Relaxed structures from a DFT study of interstitial H near the interface of amorphous Al2O3 on amorphous In3GaZn2O8

They can include metastable forms and reference structures, such as a clean host or a free molecule. Learned potentials proposed many of the starting structures, and made any amorphous part.

A periodic cell (Al52Ga10HIn30O158Zn20, charge -1), relaxed in r2SCAN:
271
Lattice="11 0 0 0 11 0 0 0 26.1985" pbc="T T T"
O 0.338 10.081 0.123
H 2.64 1.164 0.151
O 7.608 9.57 0.233
In 8.183 3.563 0.302
O 5.538 7.246 0.623
In 2.559 3.773 0.686
O 9.275 5.094 1.021
Ga 5.734 5.338 1.012
Zn 7.648 0.494 1.096
O 5.956 3.223 1.072
In 3.444 7.455 1.112
O 1.287 7.758 1.136
In 9.418 9.027 1.074
Zn 4.414 10.977 1.088
O 3.859 5.25 1.394
In 0.103 6.005 1.427
O 9.011 2.108 1.597
Zn 10.943 2.325 1.616
O 3.295 1.952 1.828
O 3.322 9.602 1.788
Zn 1.357 9.784 1.904
O 5.999 0.251 2.207
O 0.985 3.862 2.239
O 9.43 7.43 2.391
O 0.827 0.725 2.549
O 8.86 10.508 2.534
O 6.523 5.625 2.716
Zn 8.456 5.662 2.708
In 5.351 2.201 2.751
O 3.841 7.198 3.195
Ga 2.352 1.471 3.416
Zn 4.135 5.199 3.437
Zn 8.836 2.673 3.486
O 0.529 6.416 3.586
O 0.242 9.366 3.608
Ga 10.305 10.998 3.6
In 4.153 9.283 3.749
O 7.136 1.925 3.94
O 9.409 4.434 3.99
Ga 10.184 7.667 4.115
O 6.136 8.895 4.073
O 3.583 0.305 4.234
O 4.721 3.532 4.185
In 7.215 10.67 4.172
In 0.62 4.319 4.305
Zn 2.223 7.03 4.362
O 10.031 1.506 4.564
In 6.44 6.864 4.572
O 2.612 5.202 4.793
O 1.79 2.491 4.857
O 8.541 7.105 5.008
O 2.861 8.61 5.315
Zn 1.12 9.456 5.399
O 8.903 10.15 5.485
In 6.298 2.859 5.637
O 6.844 4.972 5.674
O 10.848 8.025 5.893
O 6.332 0.432 5.989
Zn 4.294 0.465 6.05
In 8.954 4.943 6.065
In 3.122 3.87 6.213
O 0.097 4.795 6.288
O 5.17 6.946 6.264
In 9.159 1.03 6.462
Zn 1.201 1.54 6.519
O 4.497 2.34 6.596
O 8.123 2.924 6.743
In 8.891 8.384 6.857
O 1.167 10.613 6.885
Zn 0.379 6.507 7.101
In 3.867 8.196 7.206
Zn 5.864 5.479 7.316
O 10.627 1.956 7.494
O 4.279 10.267 7.63
O 2.116 2.806 7.743
O 9.364 6.389 7.657
O 1.762 7.703 7.929
O 7.177 8.721 8
In 6.418 10.73 8.024
O 4.168 4.7 8.062
Ga 0.926 9.428 8.248
O 8.354 0.535 8.372
In 3.995 2.523 8.699
O 10.165 9.117 8.81
O 5.936 1.687 8.911
In 7.776 2.751 8.853
O 6.823 4.802 8.916
In 0.366 2.999 9.087
Zn 8.63 5.578 9.258
O 4.376 8 9.303
O 9.443 3.832 9.724
Zn 2.263 7.468 9.872
In 6.573 8.144 9.944
O 1.801 9.633 9.872
In 3.934 10.105 9.884
O 3.221 1.083 10.023
In 4.826 5.197 10.046
In 9.236 0.036 10.181
O 6.062 10.197 10.228
O 10.807 1.345 10.406
O 1.798 3.704 10.415
O 8.508 7.16 10.443
Ga 10.156 8.019 10.366
Zn 1.445 0.417 10.669
O 4.624 3.237 10.717
O 0.527 6.878 10.691
Zn 5.954 1.649 10.924
O 7.941 1.662 10.888
O 3.201 6.266 11.093
O 6.025 6.45 11.202
Ga 2.989 2.696 11.544
O 9.863 9.484 11.548
In 9.262 2.927 11.845
In 1.423 5.262 11.878
O 3.732 9.513 12.013
Zn 7.873 6.341 12.167
O 2.081 1.246 12.331
In 4.49 7.457 12.302
O 10.809 4.03 12.513
O 5.286 1.216 12.682
O 7.992 4.499 12.683
O 6.257 8.564 12.677
Zn 5.537 10.336 12.716
O 2.873 4.006 12.858
O 10.005 1.391 13.32
Ga 9.922 8.915 13.311
O 8.701 7.515 13.544
Ga 0.827 1.421 13.614
In 2.448 9.46 13.633
O 0.624 8.346 13.762
O 3.393 7.53 14.01
O 0.957 5.614 14.124
Ga 5.876 1.987 14.21
Al 10.965 4.198 14.24
O 5.638 3.842 14.262
Al 7.445 4.162 14.311
Zn 3.807 4.442 14.368
O 7.677 2.384 14.521
In 7.138 8.536 14.568
O 1.287 10.92 14.58
O 6.354 10.483 14.662
O 0.932 2.836 14.775
O 9.387 9.893 14.825
Al 0.759 7.076 14.988
In 9.154 1.058 15.225
O 9.515 4.422 15.265
O 7.279 5.636 15.393
O 3.076 9.396 15.723
Al 3.64 7.644 15.84
O 4.034 5.764 15.883
O 10.215 7.241 15.897
O 5.62 7.675 15.921
O 5.233 1.557 15.95
Al 8.949 5.988 16.009
Al 6.15 0.062 16.291
O 3.002 3.524 16.29
O 1.93 6.92 16.267
Al 9.759 8.947 16.315
Al 1.814 10.518 16.256
Al 5.744 5.849 16.391
Al 1.232 2.632 16.538
O 8.075 8.423 16.627
O 10.394 2.041 16.734
Al 2.373 5.202 16.678
O 7.836 0.376 16.803
O 2.068 1.128 16.876
O 0.276 9.725 16.934
Al 4.527 2.866 16.953
O 0.659 4.335 17.031
O 5.7 4.189 17.242
Al 9.76 3.636 17.271
O 5.492 9.849 17.385
Al 6.516 8.273 17.477
O 8.869 5.22 17.618
O 8.02 2.916 17.77
O 3.866 7.76 17.862
O 6.578 6.424 17.966
Al 7.237 4.471 18.117
O 2.579 10.262 18.234
Al 7.904 1.268 18.323
Al 4.076 9.417 18.328
O 2.544 5.317 18.44
O 4.176 2.038 18.451
Al 2.522 1.141 18.704
Al 0.818 9.646 18.666
O 1.421 2.598 18.769
Al 2.681 6.986 18.917
Al 1.071 4.403 19.035
O 6.449 0.655 19.148
O 10.187 3.533 19.122
O 1.303 8.028 19.15
O 6.8 8.582 19.234
O 10.129 9.136 19.268
O 9.298 0.934 19.367
O 0.024 5.8 19.418
O 0.761 0.246 19.532
Al 10.858 1.898 19.488
Al 7.182 6.851 19.68
O 7.454 4.777 19.869
Al 9.408 5.075 19.877
Al 10.632 7.475 19.889
Al 5.04 1.592 19.954
O 8.893 6.849 20.016
O 4.507 9.413 20.126
Al 6.352 10.049 20.257
Al 9.455 10.403 20.251
O 3.3 0.929 20.412
O 3.384 6.843 20.533
O 5.857 2.899 20.933
O 1.794 4.353 20.876
O 5.892 6.455 20.855
O 7.943 10.246 21.048
O 0.418 1.942 21.25
Al 6.097 4.7 21.296
Al 4.783 7.819 21.285
Al 0.942 0.237 21.425
O 5.536 0.424 21.365
O 2.04 9.856 21.525
Al 3.756 10.521 21.465
O 9.805 4.67 21.577
Al 2.896 5.543 21.607
O 0.107 7.475 21.605
O 10.395 10.467 21.725
O 6.117 8.842 21.968
Al 1.328 3.147 22.07
O 4.321 4.638 22.171
Al 6.452 1.761 22.26
Al 1.667 8.183 22.366
Al 0.057 5.79 22.484
O 8.116 2.339 22.636
O 3.584 8.312 22.581
Al 7.515 9.611 22.631
O 7.138 4.913 22.808
O 1.836 6.332 22.778
Al 8.783 4.152 22.939
O 2.732 2.481 22.993
O 0.584 4.078 23.323
O 3.94 10.941 23.268
O 8.937 8.911 23.422
Al 10.397 9.988 23.395
O 7.004 0.125 23.534
O 1.033 0.453 23.478
Al 4.107 3.49 23.502
O 5.54 2.455 23.649
O 9.732 5.913 23.708
O 0.706 8.827 23.828
Al 2.668 0.943 23.873
O 4.939 6.456 24.058
Al 8.446 1.495 24.187
Al 6.509 5.84 24.211
Al 4.105 7.938 24.214
Al 5.387 10.82 24.312
Al 9.186 7.403 24.386
O 9.763 0.335 24.489
O 9.296 3.39 24.557
O 7.492 7.201 24.83
O 5.347 9.135 24.823
Al 0.026 3.848 24.962
Al 0.42 0.614 25.288
O 3.948 3.423 25.277
O 2.773 8.069 25.337
O 2.307 0.674 25.58
O 7.391 1.806 25.586
Al 5.598 2.539 25.57
O 6.584 4.727 25.568
Al 0.98 8.412 25.596
O 4.994 0.82 25.688
O 10.235 7.75 25.75
O 0.363 2.305 25.846
Al 6.539 8.315 25.866
O 0.994 4.943 25.96

A periodic cell (Al52Ga10HIn30O158Zn20, charge -1), relaxed in r2SCAN:
271
Lattice="11 0 0 0 11 0 0 0 26.1985" pbc="T T T"
O 0.435 10.105 0.107
O 7.572 9.513 0.245
In 8.196 3.55 0.362
O 5.514 7.153 0.589
Zn 3.637 0.326 0.762
In 2.387 3.781 0.885
O 9.145 5.198 0.989
Ga 5.681 5.258 1.032
Zn 7.457 0.392 1.111
O 5.915 3.181 1.116
In 3.428 7.471 1.091
O 1.271 7.745 1.132
In 9.4 9.051 1.094
O 3.801 5.218 1.387
In 0.01 6.053 1.443
O 8.963 2.13 1.662
Zn 10.882 2.221 1.684
O 3.243 9.688 1.712
O 3.213 2.024 1.913
Zn 1.29 9.76 1.96
O 5.926 0.157 2.342
O 0.812 3.861 2.305
O 9.404 7.442 2.413
O 8.843 10.525 2.516
O 0.788 0.699 2.635
O 6.449 5.615 2.741
Zn 8.383 5.694 2.735
In 5.287 2.101 2.786
O 3.868 7.252 3.142
Zn 4.171 5.223 3.446
Ga 2.283 1.474 3.495
Zn 8.81 2.726 3.523
O 0.532 6.45 3.598
O 0.197 9.352 3.631
In 4.214 9.41 3.585
Ga 10.201 10.957 3.73
O 7.114 1.968 3.96
O 9.368 4.501 4.016
Ga 10.175 7.676 4.137
O 3.597 0.373 4.242
O 4.693 3.525 4.183
O 6.117 8.912 4.157
In 7.176 10.707 4.161
In 0.589 4.372 4.35
Zn 2.268 7.08 4.316
O 10.022 1.565 4.58
In 6.407 6.898 4.61
O 2.615 5.244 4.785
O 1.759 2.538 4.902
O 8.523 7.148 5.032
O 2.917 8.684 5.227
Zn 1.156 9.447 5.389
O 8.956 10.218 5.396
In 6.279 2.905 5.633
O 6.823 5.011 5.688
O 10.843 8.052 5.917
O 6.359 0.457 6.013
Zn 4.31 0.482 6.053
In 8.927 4.988 6.091
In 3.122 3.887 6.199
O 0.074 4.816 6.327
O 5.119 6.931 6.28
In 9.121 1.09 6.458
Zn 1.183 1.553 6.546
O 4.495 2.357 6.606
O 8.103 2.974 6.762
In 8.898 8.419 6.859
O 1.185 10.622 6.867
Zn 0.373 6.532 7.119
In 3.852 8.248 7.159
Zn 5.842 5.493 7.339
O 10.611 1.935 7.533
O 4.275 10.298 7.633
O 2.104 2.834 7.743
O 9.355 6.424 7.676
O 1.766 7.735 7.908
O 7.172 8.744 7.974
In 6.409 10.752 8.04
O 4.156 4.701 8.078
Ga 0.923 9.454 8.239
O 8.347 0.547 8.365
In 3.981 2.536 8.701
O 10.16 9.146 8.808
O 5.927 1.702 8.928
In 7.762 2.772 8.868
O 6.817 4.82 8.929
In 0.359 3.025 9.09
Zn 8.627 5.594 9.27
O 4.362 8.019 9.274
O 9.437 3.851 9.73
Zn 2.275 7.479 9.85
In 6.559 8.14 9.913
O 1.79 9.652 9.868
In 3.925 10.113 9.884
O 3.211 1.093 10.02
In 4.814 5.199 10.055
In 9.242 0.05 10.171
O 6.056 10.189 10.231
O 10.798 1.373 10.429
O 1.795 3.718 10.417
O 8.503 7.184 10.443
Ga 10.157 8.034 10.36
Zn 1.434 0.432 10.668
O 4.618 3.243 10.73
O 0.53 6.888 10.666
Zn 5.95 1.672 10.937
O 7.939 1.671 10.89
O 3.197 6.28 11.09
O 6.022 6.46 11.193
Ga 2.979 2.705 11.547
O 9.876 9.496 11.547
In 9.272 2.926 11.845
In 1.42 5.279 11.875
O 3.732 9.508 12.01
Zn 7.87 6.351 12.163
O 2.084 1.249 12.332
In 4.493 7.458 12.304
O 10.811 4.038 12.515
O 5.287 1.205 12.684
O 7.99 4.504 12.68
O 6.258 8.556 12.69
Zn 5.549 10.329 12.696
O 2.867 4.019 12.855
O 10.013 1.393 13.329
Ga 9.93 8.913 13.306
O 8.708 7.514 13.541
Ga 0.834 1.411 13.618
In 2.455 9.45 13.633
O 0.629 8.339 13.765
O 3.395 7.518 14.012
O 0.966 5.61 14.128
Ga 5.88 1.962 14.217
Al 10.982 4.19 14.241
O 5.629 3.821 14.258
Al 7.424 4.151 14.295
Zn 3.804 4.431 14.368
O 7.68 2.38 14.518
In 7.149 8.538 14.569
O 1.3 10.912 14.583
O 6.363 10.487 14.661
O 0.949 2.828 14.776
O 9.395 9.887 14.824
Al 0.766 7.07 14.993
In 9.158 1.052 15.226
O 9.547 4.404 15.286
O 7.29 5.614 15.393
O 3.087 9.382 15.725
Al 3.648 7.628 15.839
O 4.043 5.751 15.884
O 10.22 7.229 15.898
O 5.631 7.659 15.921
O 5.242 1.544 15.96
Al 8.962 5.967 16.008
Al 6.158 0.049 16.296
O 3.014 3.51 16.291
O 1.938 6.906 16.273
Al 9.765 8.937 16.312
Al 1.827 10.505 16.257
Al 5.754 5.836 16.391
Al 1.247 2.615 16.537
O 8.082 8.418 16.623
O 10.412 2.022 16.737
Al 2.383 5.187 16.681
O 7.845 0.36 16.8
O 2.091 1.115 16.876
O 0.286 9.711 16.928
Al 4.538 2.856 16.957
O 0.674 4.316 17.039
O 5.713 4.177 17.241
Al 9.775 3.623 17.259
O 5.502 9.831 17.386
Al 6.528 8.258 17.475
O 8.88 5.206 17.62
O 8.034 2.897 17.76
O 3.875 7.739 17.859
O 6.593 6.409 17.965
Al 7.253 4.452 18.109
O 2.586 10.243 18.23
Al 7.914 1.251 18.319
Al 4.082 9.396 18.322
O 2.554 5.296 18.443
O 4.194 2.037 18.461
Al 2.543 1.125 18.703
Al 0.822 9.623 18.658
O 1.432 2.573 18.773
Al 2.687 6.967 18.912
Al 1.077 4.379 19.03
O 6.461 0.635 19.143
O 10.195 3.51 19.119
O 1.31 8.009 19.149
O 6.821 8.565 19.23
O 10.128 9.107 19.256
O 9.303 0.904 19.361
O 0.032 5.778 19.415
O 0.763 0.217 19.527
Al 10.861 1.87 19.473
Al 7.193 6.836 19.678
O 7.468 4.736 19.868
Al 9.421 5.048 19.88
Al 10.639 7.452 19.887
Al 5.061 1.567 19.96
O 8.9 6.819 20.027
O 4.519 9.377 20.118
Al 9.448 10.369 20.246
Al 6.361 10.022 20.257
O 3.324 0.895 20.399
O 3.39 6.816 20.527
O 5.9 6.419 20.842
O 1.784 4.329 20.881
O 5.878 2.854 20.972
O 7.941 10.236 21.058
O 0.401 1.911 21.239
Al 6.127 4.665 21.277
Al 4.794 7.786 21.279
Al 0.922 0.198 21.409
O 5.545 0.388 21.359
O 2.055 9.841 21.529
Al 3.78 10.486 21.452
O 9.826 4.649 21.588
Al 2.889 5.522 21.598
O 0.121 7.449 21.599
O 10.387 10.41 21.718
O 6.133 8.801 21.958
Al 1.309 3.114 22.062
O 4.319 4.605 22.142
Al 6.485 1.686 22.298
Al 1.669 8.164 22.37
Al 0.069 5.777 22.493
O 3.59 8.275 22.572
Al 7.509 9.599 22.644
O 8.14 2.316 22.661
O 7.149 4.89 22.799
O 1.844 6.305 22.784
O 2.739 2.399 22.926
Al 8.789 4.134 22.938
O 3.977 10.885 23.266
O 0.988 0.406 23.418
Al 4.116 3.398 23.387
O 0.609 4.037 23.351
Al 10.412 10.002 23.418
O 6.975 0.112 23.533
O 8.927 8.914 23.46
O 5.556 2.449 23.67
O 9.761 5.909 23.727
Al 2.63 0.823 23.781
O 0.704 8.801 23.827
O 4.919 6.399 24.047
Al 8.539 1.544 24.232
Al 6.485 5.771 24.214
Al 4.107 7.897 24.203
Al 9.179 7.391 24.405
Al 5.393 10.784 24.372
O 9.807 0.346 24.526
O 9.294 3.392 24.57
O 5.357 9.079 24.814
O 7.488 7.11 24.854
Al 0.022 3.845 24.987
Al 0.524 0.651 25.315
H 3.322 2.402 25.331
O 3.81 3.27 25.265
O 2.773 8.057 25.324
O 2.383 0.877 25.49
O 6.454 4.556 25.507
O 7.445 1.788 25.613
Al 5.725 2.531 25.577
Al 0.982 8.426 25.601
O 5.077 0.825 25.743
O 10.217 7.786 25.771
O 0.314 2.321 25.91
Al 6.524 8.247 25.873
O 0.944 4.952 26.012

A periodic cell (Al52Ga10HIn30O158Zn20, charge +1), relaxed in r2SCAN:
271
Lattice="11 0 0 0 11 0 0 0 26.1985" pbc="T T T"
O 0.324 10.042 0.189
In 8.244 3.553 0.301
O 7.596 9.562 0.266
In 2.594 3.701 0.71
O 5.549 7.24 0.678
Ga 5.747 5.325 1.035
Zn 4.199 0.226 1.126
Zn 7.547 0.453 1.084
O 5.996 3.232 1.11
O 9.268 5.105 1.076
In 3.463 7.46 1.111
O 1.311 7.692 1.13
In 9.406 9.024 1.09
O 3.87 5.227 1.42
In 0.119 5.964 1.436
O 9.083 2.115 1.607
Zn 0.005 2.287 1.59
O 3.308 9.644 1.792
Zn 1.359 9.776 1.936
O 3.361 1.985 1.956
O 5.931 0.258 2.272
O 1.012 3.829 2.271
O 9.435 7.442 2.415
O 0.854 0.724 2.586
O 8.842 10.52 2.551
Zn 8.456 5.673 2.743
In 5.414 2.245 2.802
O 6.522 5.636 2.763
O 3.859 7.217 3.192
Zn 4.143 5.2 3.44
Ga 2.357 1.48 3.474
Zn 8.887 2.684 3.473
Ga 10.305 0.008 3.594
O 0.543 6.418 3.597
O 0.242 9.375 3.616
In 4.176 9.312 3.712
O 7.188 1.949 3.969
O 9.432 4.441 4.019
Ga 10.196 7.671 4.122
O 6.135 8.912 4.132
O 4.757 3.561 4.243
In 7.222 10.688 4.175
O 3.527 0.273 4.302
In 0.641 4.328 4.32
Zn 2.243 7.037 4.343
O 10.052 1.503 4.579
In 6.452 6.875 4.591
O 2.635 5.214 4.809
O 1.804 2.512 4.897
O 8.548 7.118 5.018
O 2.88 8.616 5.295
Zn 1.145 9.461 5.394
O 8.899 10.164 5.503
In 6.328 2.867 5.669
O 6.879 4.985 5.699
O 10.855 8.041 5.892
O 6.341 0.456 5.988
Zn 4.304 0.479 6.066
In 8.98 4.945 6.086
In 3.149 3.877 6.222
O 0.124 4.818 6.297
O 5.158 6.92 6.253
In 9.193 1.037 6.476
Zn 1.216 1.558 6.551
O 4.52 2.349 6.615
O 8.143 2.926 6.761
In 8.911 8.393 6.86
O 1.153 10.629 6.872
Zn 0.396 6.528 7.1
In 3.884 8.205 7.178
Zn 5.88 5.479 7.326
O 10.635 2.017 7.489
O 4.301 10.26 7.609
O 9.381 6.396 7.661
O 2.14 2.819 7.753
O 1.785 7.724 7.898
O 7.179 8.712 7.965
In 6.441 10.735 8.011
O 4.184 4.714 8.067
Ga 0.943 9.444 8.238
O 8.382 0.522 8.369
In 4.011 2.532 8.716
O 10.183 9.117 8.777
O 5.963 1.697 8.909
In 7.792 2.759 8.867
O 6.837 4.813 8.92
In 0.389 3.007 9.115
Zn 8.65 5.58 9.268
O 4.397 8.001 9.259
O 9.453 3.833 9.716
Zn 2.269 7.495 9.854
In 6.583 8.147 9.918
O 1.828 9.626 9.852
In 3.97 10.089 9.878
O 3.277 1.052 9.995
In 4.823 5.207 10.058
In 9.271 0.065 10.181
O 6.098 10.191 10.17
Ga 10.158 8.037 10.346
O 10.877 1.31 10.353
O 1.843 3.739 10.398
O 8.507 7.186 10.411
O 0.522 6.885 10.63
Zn 1.519 0.425 10.669
O 4.637 3.245 10.715
Zn 5.962 1.622 10.92
O 7.963 1.661 10.87
O 3.208 6.307 11.072
O 6.022 6.487 11.168
O 9.854 9.507 11.51
Ga 3.009 2.761 11.579
In 9.221 2.951 11.878
In 1.429 5.305 11.861
O 3.739 9.538 12.006
Zn 7.875 6.388 12.157
O 2.108 1.301 12.318
In 4.496 7.479 12.31
O 10.838 4.008 12.436
O 7.955 4.534 12.608
O 5.307 1.239 12.68
O 6.253 8.584 12.671
Zn 5.514 10.354 12.803
O 2.908 4.089 12.855
O 10.011 1.392 13.28
Ga 9.921 8.972 13.298
O 8.704 7.571 13.497
Ga 0.83 1.455 13.59
In 2.457 9.489 13.643
O 0.625 8.394 13.721
O 0.908 5.675 14.027
O 3.395 7.556 14.008
Ga 5.89 2.063 14.193
O 5.677 3.909 14.246
Al 10.947 4.239 14.163
Al 7.519 4.226 14.292
Zn 3.841 4.496 14.381
O 7.704 2.422 14.45
In 7.136 8.527 14.577
O 1.307 10.969 14.57
O 0.919 2.891 14.731
O 6.347 10.476 14.667
O 9.399 9.934 14.814
Al 0.749 7.111 14.945
O 9.438 4.506 15.056
In 9.145 1.088 15.206
O 7.271 5.725 15.352
O 3.061 9.419 15.724
O 5.241 1.598 15.92
O 4.04 5.798 15.899
O 10.206 7.278 15.856
Al 3.633 7.667 15.851
O 5.611 7.714 15.936
Al 8.961 6.002 15.956
O 1.914 6.922 16.224
Al 6.14 0.091 16.283
O 2.999 3.555 16.272
Al 9.759 8.981 16.308
Al 1.809 10.556 16.263
Al 5.758 5.886 16.387
Al 1.215 2.67 16.489
O 8.073 8.483 16.622
O 10.378 2.087 16.689
Al 2.367 5.225 16.686
O 7.825 0.421 16.788
O 2.045 1.175 16.878
Al 4.534 2.902 16.94
O 0.274 9.757 16.937
O 0.638 4.346 17.03
O 5.724 4.216 17.22
Al 9.765 3.62 17.373
O 5.486 9.886 17.393
O 8.879 5.208 17.543
Al 6.523 8.312 17.483
O 8.027 2.929 17.814
O 3.842 7.792 17.864
O 6.601 6.45 17.965
Al 7.25 4.5 18.113
O 2.573 10.305 18.23
Al 7.908 1.274 18.33
Al 4.068 9.45 18.331
O 4.191 2.073 18.44
O 2.534 5.342 18.442
Al 2.532 1.183 18.704
Al 0.815 9.669 18.674
O 1.418 2.617 18.817
Al 2.681 7.007 18.934
Al 1.088 4.417 19.07
O 6.455 0.671 19.158
O 10.185 3.542 19.173
O 1.306 8.052 19.166
O 6.801 8.606 19.241
O 10.129 9.144 19.274
O 9.306 0.943 19.373
Al 10.87 1.905 19.541
O 0.027 5.806 19.455
O 0.756 0.249 19.577
Al 7.194 6.875 19.683
O 7.476 4.806 19.872
Al 9.415 5.088 19.948
Al 10.64 7.492 19.908
Al 5.055 1.626 19.951
O 8.903 6.863 20.041
O 4.508 9.441 20.133
Al 6.359 10.079 20.258
Al 9.463 10.411 20.258
O 3.329 0.962 20.407
O 3.389 6.854 20.545
O 5.872 2.936 20.941
O 1.824 4.371 20.901
O 5.905 6.479 20.867
O 7.949 10.249 21.06
O 0.423 1.956 21.288
Al 6.119 4.731 21.311
Al 4.782 7.844 21.276
O 5.561 0.461 21.384
Al 0.934 0.246 21.475
Al 3.778 10.564 21.466
O 9.821 4.667 21.627
Al 2.912 5.567 21.642
O 0.116 7.493 21.632
O 2.065 9.885 21.567
O 10.389 10.459 21.75
O 6.099 8.862 21.984
Al 1.363 3.153 22.082
O 4.343 4.672 22.217
Al 6.464 1.809 22.261
Al 1.68 8.201 22.381
Al 0.072 5.797 22.516
O 3.591 8.29 22.598
Al 7.508 9.601 22.631
O 8.132 2.343 22.694
O 7.151 4.923 22.84
O 1.843 6.353 22.815
O 2.767 2.492 23.023
Al 8.809 4.158 23.002
O 0.632 4.09 23.34
O 3.977 10.948 23.283
O 8.908 8.867 23.431
Al 10.352 9.93 23.394
O 1.046 0.511 23.463
Al 4.133 3.506 23.533
O 7.045 0.106 23.579
O 5.571 2.474 23.675
O 9.736 5.899 23.74
Al 2.689 0.942 23.869
O 0.705 8.848 23.863
Al 8.431 1.409 24.2
Al 6.492 5.828 24.243
O 4.91 6.444 24.181
Al 4.11 7.953 24.228
Al 5.417 10.826 24.344
Al 9.163 7.373 24.413
O 9.783 0.279 24.519
O 9.372 3.371 24.612
O 5.358 9.136 24.84
O 7.479 7.179 24.878
Al 0.11 3.777 24.965
Al 0.458 0.534 25.274
O 3.97 3.401 25.314
O 2.786 8.215 25.368
O 2.386 0.382 25.571
O 7.428 1.789 25.628
Al 5.637 2.552 25.589
O 6.601 4.697 25.59
Al 0.953 8.379 25.619
H 2.642 10.44 25.568
O 5.053 0.829 25.728
O 0.555 2.228 25.828
O 10.217 7.736 25.772
Al 6.526 8.307 25.892
O 1.02 4.882 26.002
